Relaxed structures: Fm-3m LaS(100) on Ia-3 Ho2O3(110)

9 cells of LaS(100) on 2 of Ho2O3(110), with [01-3] along [1-1-1]; the film is strained by +3.4% and −2.6% in the plane and +0.1% along its normal. The learned potential PET-MAD placed the film on the substrate, for up to three pairs of terminations. DFT then relaxed up to 6 Å on each side of the interface, with the rest of the substrate held and the rest of the film rigid, and the same atoms of each slab alone.

The interface (80 Ho, 36 La, 120 O and 36 S atoms), relaxed in r2SCAN+rVV10:
272
Lattice="9.0931 0 0 3.031 17.1461 0 0 0 43.2" pbc="T T F"
O 5.105 0.793 7.293
Ho 1.711 5.082 7.323
O 5.371 7.931 7.291
O 2.074 9.366 7.293
Ho 7.773 13.655 7.323
O 11.433 16.503 7.291
O 3.893 5.097 7.359
O 9.955 13.67 7.359
Ho 4.335 2.896 7.527
O 8.648 5.47 7.492
Ho 10.397 11.469 7.527
O 5.617 14.043 7.492
O 2.014 3.032 7.619
Ho 7.36 7.216 7.552
O 8.075 11.605 7.619
Ho 4.329 15.79 7.552
Ho 7.255 1.172 7.716
O 6.44 3.249 7.687
Ho 4.224 9.745 7.716
O 3.409 11.822 7.687
Ho 4.357 6.539 8.922
O 8.337 8.485 8.94
Ho 10.419 15.112 8.922
O 5.306 17.058 8.94
O 2.009 6.332 9.057
O 8.071 14.905 9.057
O 8.602 2.248 9.219
Ho 7.603 4.251 9.186
O 5.571 10.821 9.219
Ho 4.572 12.824 9.186
O 6.551 6.285 9.332
Ho 10.582 8.553 9.253
O 3.52 14.858 9.332
Ho 7.551 17.125 9.253
Ho 1.673 2.008 9.543
Ho 7.735 10.581 9.543
O 6.746 0.083 9.583
O 3.996 2.173 9.567
O 3.715 8.656 9.583
O 10.058 10.746 9.567
O 6.543 3.222 11.006
O 4.045 5.572 10.983
Ho 7.766 7.343 10.955
O 3.512 11.795 11.006
O 10.107 14.145 10.983
Ho 4.735 15.916 10.955
O 8.619 5.216 11.087
O 5.588 13.789 11.087
Ho 7.751 1.348 11.168
Ho 1.716 5.638 11.186
Ho 4.72 9.921 11.168
Ho 7.778 14.211 11.186
O 0.839 0.787 11.346
O 2.035 3.442 11.26
O 9.926 7.784 11.327
O 6.901 9.36 11.346
O 8.097 12.015 11.26
O 6.895 16.357 11.327
Ho 4.363 3.365 11.409
Ho 10.425 11.938 11.409
O 3.879 8.567 12.732
O 9.941 17.14 12.732
Ho 7.381 4.426 12.812
O 6.784 6.666 12.821
Ho 4.35 12.998 12.812
O 3.753 15.239 12.821
O 3.753 1.824 12.965
O 9.815 10.397 12.965
Ho 1.515 2.143 13.053
O 8.371 2.463 13.141
Ho 4.546 6.43 13.053
Ho 7.578 10.716 13.053
O 5.34 11.036 13.141
Ho 10.609 15.003 13.053
O 2.309 6.194 13.286
Ho 1.712 8.434 13.294
O 8.371 14.767 13.286
Ho 7.774 17.007 13.294
O 5.214 4.292 13.374
O 11.276 12.865 13.374
Ho 7.774 0.933 14.668
O 2.183 3.49 14.744
Ho 4.743 9.506 14.668
O 8.245 12.063 14.744
O 0.992 0.848 14.832
O 8.245 5.078 14.754
O 7.054 9.421 14.832
O 5.214 13.651 14.754
Ho 4.35 2.937 14.909
Ho 7.381 7.223 14.909
Ho 10.412 11.51 14.909
Ho 4.35 15.797 14.909
O 9.562 7.648 14.986
O 6.531 16.221 14.986
O 5.593 1.078 15.075
Ho 1.319 5.497 15.15
O 5.07 7.323 15.065
O 2.562 9.651 15.075
Ho 7.381 14.07 15.15
O 11.132 15.896 15.065
O 5.34 4.203 16.445
O 2.309 12.776 16.445
O 8.101 2.098 16.533
Ho 1.319 2.282 16.525
O 5.07 10.671 16.533
Ho 7.381 10.855 16.525
O 2.562 6.57 16.677
O 8.624 15.143 16.677
Ho 4.546 0 16.765
Ho 7.578 4.287 16.765
Ho 1.516 8.573 16.765
Ho 4.546 12.86 16.765
O 3.5 2.003 16.853
O 9.562 10.576 16.853
Ho 4.743 6.291 17.006
O 7.054 6.475 16.998
Ho 10.805 14.864 17.006
O 4.023 15.048 16.998
O 9.815 4.37 17.086
O 6.784 12.943 17.086
Ho 4.743 3.076 18.381
Ho 10.805 11.649 18.381
O 5.593 0.925 18.544
O 0.992 1.25 18.466
O 9.562 7.495 18.456
O 2.562 9.498 18.544
O 7.054 9.823 18.466
O 6.531 16.068 18.456
Ho 7.774 1.349 18.621
Ho 1.712 5.636 18.621
Ho 4.743 9.922 18.621
Ho 7.774 14.209 18.621
O 5.07 7.725 18.699
O 11.132 16.298 18.699
O 6.91 3.495 18.777
O 3.879 5.083 18.787
O 3.879 12.069 18.777
O 9.941 13.656 18.787
Ho 7.381 7.64 18.862
Ho 4.35 16.213 18.862
O 0.774 4.264 20.113
Ho 10.385 8.741 20.137
Ho 4.346 0.138 20.247
O 3.736 2.368 20.234
O 9.831 10.979 20.241
O 6.975 12.863 20.204
Ho 1.492 2.121 20.431
O 6.698 6.11 20.391
O 3.802 14.695 20.443
Ho 4.468 6.462 20.474
Ho 7.604 10.709 20.507
Ho 10.664 15.01 20.485
O 2.216 6.75 20.59
O 8.43 15.353 20.585
O 8.343 1.908 20.709
Ho 7.718 4.151 20.691
O 5.377 10.477 20.746
Ho 4.82 12.711 20.712
O 8.226 8.539 20.771
O 2.183 0.003 20.856
O 2.358 9.456 21.905
Ho 1.617 5.144 22.052
O 5.159 0.813 22.231
O 3.907 5.116 22.205
O 5.05 7.739 22.231
Ho 7.951 13.85 22.168
Ho 4.288 2.96 22.335
Ho 10.59 11.546 22.323
O 10.204 13.758 22.272
O 11.351 16.382 22.256
O 1.971 2.98 22.417
O 6.472 3.369 22.415
Ho 7.188 7.193 22.359
O 8.493 5.362 22.5
O 8.296 11.66 22.488
O 3.707 11.949 22.52
O 5.765 14.012 22.488
Ho 4.409 15.78 22.466
Ho 7.36 1.246 22.604
Ho 4.436 9.801 22.768
Ho 10.456 8.358 23.464
O 8.282 8.577 23.521
O 1.85 6.303 23.821
Ho 4.049 6.568 23.928
Ho 10.571 15.247 23.98
Ho 7.45 4.362 24.101
O 5.897 10.879 24.109
Ho 4.966 12.886 24.09
O 8.302 15.032 24.098
O 5.305 17.069 24.144
Ho 4.591 0.036 24.212
O 8.5 2.336 24.167
O 10.264 10.424 24.238
O 3.502 14.466 24.18
Ho 1.622 2.006 24.281
O 6.224 6.208 24.322
Ho 8.05 10.478 24.255
O 3.883 2.356 24.441
O 3.363 8.603 24.403
O 6.796 0.195 24.475
La 7.593 1.319 26.401
La 2.024 9.42 26.459
La 4.039 3.214 26.734
S 3.293 6.139 26.711
La 5.996 6.996 26.744
S 8.473 8.338 26.743
S 5.927 13.751 26.691
S 6.844 4.19 26.79
S 9.713 11.989 26.799
S 11.322 15.686 26.825
La 5.001 16.539 26.79
S 4.76 0.343 26.916
S 1.255 2.341 26.905
La 9.638 5.38 26.878
La 8.612 14.656 26.851
S 4.569 10.062 27.024
La 3.238 13.014 27.026
La 7.046 11.106 27.169
S 7.579 1.415 29.634
S 1.89 9.063 29.641
S 3.943 3.322 29.713
La 6.67 4.282 29.739
La 2.947 6.17 29.706
S 5.634 7.148 29.708
La 8.338 8.065 29.747
La 6.17 13.81 29.739
S 5.184 16.659 29.738
La 4.864 0.464 29.829
La 1.208 2.39 29.79
S 9.349 5.231 29.771
La 9.883 11.928 29.766
S 3.487 12.853 29.834
S 8.863 14.775 29.772
La 11.562 15.706 29.782
La 4.537 10.021 29.855
S 7.247 10.917 29.896
S 4.901 0.464 32.694
La 7.595 1.419 32.703
S 1.196 2.369 32.694
La 3.891 3.324 32.703
S 6.585 4.275 32.694
La 9.279 5.229 32.703
S 2.88 6.18 32.694
La 5.575 7.134 32.703
S 8.269 8.085 32.694
La 1.87 9.039 32.703
S 4.564 9.99 32.694
La 7.259 10.944 32.703
S 9.953 11.895 32.694
La 3.554 12.85 32.703
S 6.248 13.8 32.694
La 8.943 14.755 32.703
S 11.637 15.705 32.694
La 5.238 16.66 32.703
La 4.902 0.465 35.496
La 1.197 2.371 35.496
La 6.585 4.276 35.496
La 2.881 6.181 35.496
La 8.269 8.086 35.496
La 4.565 9.991 35.496
La 9.953 11.896 35.496
La 6.249 13.801 35.496
La 11.637 15.706 35.496
S 7.598 1.416 35.75
S 3.893 3.321 35.75
S 9.281 5.226 35.75
S 5.577 7.131 35.75
S 1.872 9.036 35.75
S 7.261 10.941 35.75
S 3.556 12.847 35.75
S 8.945 14.752 35.75
S 5.24 16.657 35.75

The strained slab of Fm-3m LaS(100) alone (36 La and 36 S atoms), relaxed in r2SCAN+rVV10:
72
Lattice="9.0931 0 0 3.031 17.1461 0 0 0 22.4" pbc="T T F"
S 3.503 0.058 6.682
S 8.892 1.963 6.682
S 5.187 3.868 6.682
S 1.482 5.773 6.682
S 6.871 7.678 6.682
S 3.166 9.584 6.682
S 8.555 11.489 6.683
S 4.85 13.394 6.682
S 10.239 15.299 6.682
La 6.198 1.009 6.934
La 2.493 2.915 6.934
La 7.881 4.821 6.934
La 4.177 6.725 6.934
La 9.566 8.63 6.934
La 5.861 10.535 6.934
La 11.249 12.441 6.934
La 7.545 14.346 6.934
La 3.84 16.251 6.934
La 3.503 0.055 9.7
La 8.892 1.96 9.701
La 5.187 3.866 9.701
La 1.482 5.772 9.701
La 6.871 7.676 9.701
La 3.166 9.581 9.701
La 8.555 11.486 9.701
La 4.85 13.392 9.701
La 10.238 15.297 9.701
S 6.197 1.009 9.756
S 2.492 2.914 9.755
S 7.881 4.819 9.756
S 4.176 6.724 9.756
S 9.565 8.63 9.756
S 5.86 10.535 9.755
S 11.249 12.44 9.755
S 7.544 14.344 9.756
S 3.84 16.25 9.756
S 3.503 0.051 12.652
La 6.197 1.006 12.661
S 8.892 1.956 12.652
La 2.493 2.911 12.661
S 5.187 3.861 12.652
La 7.881 4.816 12.661
S 1.483 5.767 12.652
La 4.177 6.721 12.661
S 6.871 7.672 12.652
La 9.565 8.626 12.661
S 3.167 9.577 12.652
La 5.861 10.531 12.661
S 8.555 11.482 12.652
La 11.249 12.436 12.661
S 4.85 13.387 12.652
La 7.545 14.342 12.661
S 10.239 15.292 12.652
La 3.84 16.247 12.661
La 3.504 0.052 15.454
La 8.892 1.957 15.454
La 5.188 3.862 15.454
La 1.483 5.768 15.454
La 6.872 7.673 15.454
La 3.167 9.578 15.454
La 8.555 11.483 15.454
La 4.851 13.388 15.454
La 10.239 15.293 15.454
S 6.2 1.003 15.707
S 2.495 2.908 15.707
S 7.884 4.813 15.707
S 4.179 6.718 15.707
S 9.568 8.623 15.707
S 5.863 10.528 15.707
S 11.252 12.433 15.707
S 7.547 14.338 15.707
S 3.842 16.244 15.707

The interface (80 Ho, 36 La, 120 O and 36 S atoms), relaxed in r2SCAN+rVV10:
272
Lattice="9.0931 0 0 3.031 17.1461 0 0 0 43.2" pbc="T T F"
O 3.809 2.333 7.321
O 0.842 4.227 7.263
O 9.871 10.906 7.321
O 6.904 12.8 7.263
Ho 4.295 0.214 7.441
Ho 10.357 8.787 7.441
O 6.609 5.887 7.475
O 2.425 6.913 7.51
O 3.578 14.46 7.475
O 8.488 15.486 7.51
Ho 1.523 2.198 7.624
Ho 7.586 10.771 7.624
Ho 4.576 6.478 7.662
Ho 10.638 15.051 7.662
O 8.419 1.921 7.832
Ho 7.847 4.128 7.812
O 5.388 10.494 7.832
Ho 4.816 12.701 7.812
O 2.256 0.012 7.876
O 8.318 8.585 7.876
Ho 1.705 5.299 8.983
Ho 7.767 13.872 8.983
O 5.21 7.761 9.233
O 11.273 16.334 9.233
O 5.203 0.79 9.285
O 4.006 5.184 9.261
Ho 7.398 7.21 9.307
O 2.172 9.364 9.285
O 10.068 13.757 9.261
Ho 4.367 15.783 9.307
Ho 4.366 2.966 9.376
Ho 10.428 11.539 9.376
O 6.547 3.356 9.529
O 8.626 5.348 9.523
O 3.516 11.929 9.529
O 5.595 13.921 9.523
Ho 7.418 1.241 9.637
O 2.053 3.067 9.554
Ho 4.387 9.814 9.637
O 8.115 11.64 9.554
O 8.36 8.477 10.947
O 5.329 17.05 10.947
O 2.029 6.371 11.02
O 8.091 14.944 11.02
Ho 4.343 6.563 11.063
Ho 10.405 15.136 11.063
O 8.633 2.288 11.214
O 5.602 10.861 11.214
Ho 7.592 4.295 11.286
Ho 10.604 8.571 11.298
Ho 4.561 12.868 11.286
Ho 7.573 17.144 11.298
O 6.536 6.288 11.352
O 3.505 14.861 11.352
Ho 1.721 2.015 11.514
O 4.027 2.207 11.51
Ho 7.783 10.588 11.514
O 10.089 10.78 11.51
O 6.798 0.069 11.612
O 3.767 8.642 11.612
Ho 7.774 7.362 12.924
Ho 4.743 15.935 12.924
O 6.531 3.208 13
O 4.023 5.537 13.01
O 3.5 11.782 13
O 10.085 14.11 13.01
O 8.624 5.212 13.088
O 5.593 13.785 13.088
Ho 7.774 1.349 13.165
O 2.039 3.439 13.242
Ho 1.712 5.636 13.165
Ho 4.743 9.922 13.165
O 8.101 12.012 13.242
Ho 7.774 14.209 13.165
O 0.848 0.797 13.33
O 9.941 7.782 13.32
O 6.91 9.37 13.33
O 6.91 16.355 13.32
Ho 4.35 3.354 13.406
Ho 10.412 11.927 13.406
O 3.879 8.567 14.701
O 9.941 17.14 14.701
Ho 7.381 4.426 14.781
O 6.784 6.666 14.789
Ho 4.35 12.998 14.781
O 3.753 15.239 14.789
O 3.753 1.824 14.933
O 9.815 10.397 14.933
Ho 1.515 2.143 15.021
Ho 4.546 6.43 15.021
Ho 7.578 10.716 15.021
Ho 10.609 15.003 15.021
O 8.371 2.463 15.109
O 5.34 11.036 15.109
O 5.214 4.292 15.342
O 2.309 6.194 15.254
Ho 1.712 8.434 15.262
O 11.276 12.865 15.342
O 8.371 14.767 15.254
Ho 7.774 17.007 15.262
Ho 7.774 0.933 16.637
Ho 4.743 9.506 16.637
O 2.183 3.49 16.712
O 8.245 5.078 16.722
O 8.245 12.063 16.712
O 5.214 13.651 16.722
O 0.992 0.848 16.8
O 7.054 9.421 16.8
Ho 4.35 2.937 16.877
Ho 7.381 7.223 16.877
Ho 10.412 11.51 16.877
Ho 4.35 15.797 16.877
O 5.593 1.078 17.043
O 5.07 7.323 17.033
O 9.562 7.648 16.954
O 2.562 9.651 17.043
O 11.132 15.896 17.033
O 6.531 16.221 16.954
Ho 1.319 5.497 17.118
Ho 7.381 14.07 17.118
O 5.34 4.203 18.413
O 2.309 12.776 18.413
O 8.101 2.098 18.501
Ho 1.319 2.282 18.493
O 5.07 10.671 18.501
Ho 7.381 10.855 18.493
O 2.562 6.57 18.645
O 8.624 15.143 18.645
Ho 4.546 0 18.733
Ho 7.578 4.287 18.733
Ho 1.516 8.573 18.733
Ho 4.546 12.86 18.733
O 3.5 2.003 18.822
O 9.562 10.576 18.822
Ho 4.743 6.291 18.974
O 7.054 6.475 18.966
Ho 10.805 14.864 18.974
O 4.023 15.048 18.966
O 9.815 4.37 19.054
O 6.784 12.943 19.054
Ho 4.783 3.076 20.337
O 1.057 1.24 20.442
O 9.518 7.467 20.416
O 6.962 9.758 20.352
Ho 10.771 11.661 20.356
O 5.649 0.934 20.5
O 2.5 9.484 20.518
Ho 4.653 9.883 20.542
O 6.594 16.094 20.456
Ho 7.836 1.34 20.586
Ho 1.719 5.628 20.578
O 5.022 7.709 20.645
Ho 7.813 14.238 20.562
O 6.948 3.512 20.744
O 3.864 5.071 20.745
O 11.209 16.275 20.744
Ho 7.317 7.629 20.779
O 3.854 12.082 20.776
O 9.98 13.67 20.787
Ho 4.41 16.212 20.837
O 6.783 12.878 22.044
O 9.634 10.857 22.079
O 3.883 2.411 22.241
O 0.935 4.288 22.186
Ho 10.304 8.642 22.188
Ho 4.528 0.172 22.28
Ho 7.37 10.675 22.346
O 6.692 6.142 22.352
Ho 1.653 2.176 22.473
Ho 4.454 6.436 22.474
O 2.253 6.744 22.523
O 3.931 14.698 22.49
O 8.521 15.347 22.486
O 8.494 1.974 22.613
Ho 10.736 15.007 22.649
Ho 7.828 4.228 22.668
O 8.112 8.588 22.721
O 5.167 10.399 22.65
O 2.35 0.064 22.764
Ho 4.605 12.611 22.75
Ho 7.878 13.664 23.786
Ho 1.703 5.203 24.078
Ho 10 11.255 24.145
O 5.481 0.927 24.195
O 3.948 5.191 24.213
Ho 7.218 7.316 24.155
O 5.031 7.734 24.234
O 7.831 11.53 24.238
O 3.17 11.756 24.226
O 10.081 13.479 24.152
Ho 4.679 15.876 24.228
O 11.62 16.422 24.21
Ho 4.567 3.068 24.267
O 6.772 3.423 24.343
Ho 3.904 9.648 24.319
Ho 7.591 1.238 24.39
O 8.584 5.602 24.381
O 10.686 9.164 24.364
O 2.192 3.033 24.495
O 6.157 14.405 24.688
La 4.359 6.524 26.388
La 11.228 12.92 26.437
La 7.705 4.644 26.473
S 5.999 17.083 26.747
S 1.519 5.664 26.829
La 9.943 8.571 26.753
S 8.421 1.839 26.895
La 2.115 2.731 26.891
S 7.096 7.662 26.852
La 6.17 10.58 26.935
S 9.796 15.336 26.91
S 4.906 3.67 26.958
S 3.498 9.461 26.989
S 8.907 11.435 26.968
La 7.16 14.447 27.02
La 5.668 0.831 27.053
S 4.704 13.271 27.124
La 3.31 16.295 27.177
S 7.778 4.737 29.686
S 4.123 6.641 29.686
S 11.16 12.387 29.739
La 8.699 1.864 29.849
S 2.322 2.846 29.841
La 1.405 5.704 29.841
La 6.836 7.592 29.818
S 9.547 8.544 29.764
La 3.165 9.496 29.848
S 5.827 10.452 29.834
La 6.327 17.135 29.812
S 5.989 0.947 29.904
La 5.048 3.794 29.87
La 8.52 11.389 29.86
La 4.716 13.306 29.94
S 7.401 14.246 29.879
La 10.051 15.252 29.873
S 3.672 16.142 29.959
La 6.093 0.928 32.779
S 8.787 1.878 32.77
La 2.388 2.833 32.779
S 5.083 3.783 32.77
La 7.777 4.738 32.779
S 1.378 5.689 32.77
La 4.072 6.643 32.779
S 6.766 7.594 32.77
La 9.461 8.548 32.779
S 3.062 9.499 32.77
La 5.756 10.453 32.779
S 8.45 11.404 32.77
La 11.145 12.358 32.779
S 4.746 13.309 32.77
La 7.44 14.264 32.779
S 10.134 15.214 32.77
La 3.736 16.169 32.779
S 6.43 17.119 32.77
La 8.788 1.879 35.572
La 5.083 3.784 35.572
La 1.379 5.689 35.572
La 6.767 7.595 35.572
La 3.062 9.5 35.572
La 8.451 11.405 35.572
La 4.746 13.31 35.572
La 10.135 15.215 35.572
La 6.43 17.12 35.572
S 6.095 0.925 35.825
S 2.391 2.83 35.825
S 7.779 4.735 35.825
S 4.075 6.64 35.825
S 9.463 8.545 35.825
S 5.758 10.45 35.825
S 11.147 12.355 35.825
S 7.442 14.26 35.825
S 3.738 16.166 35.825
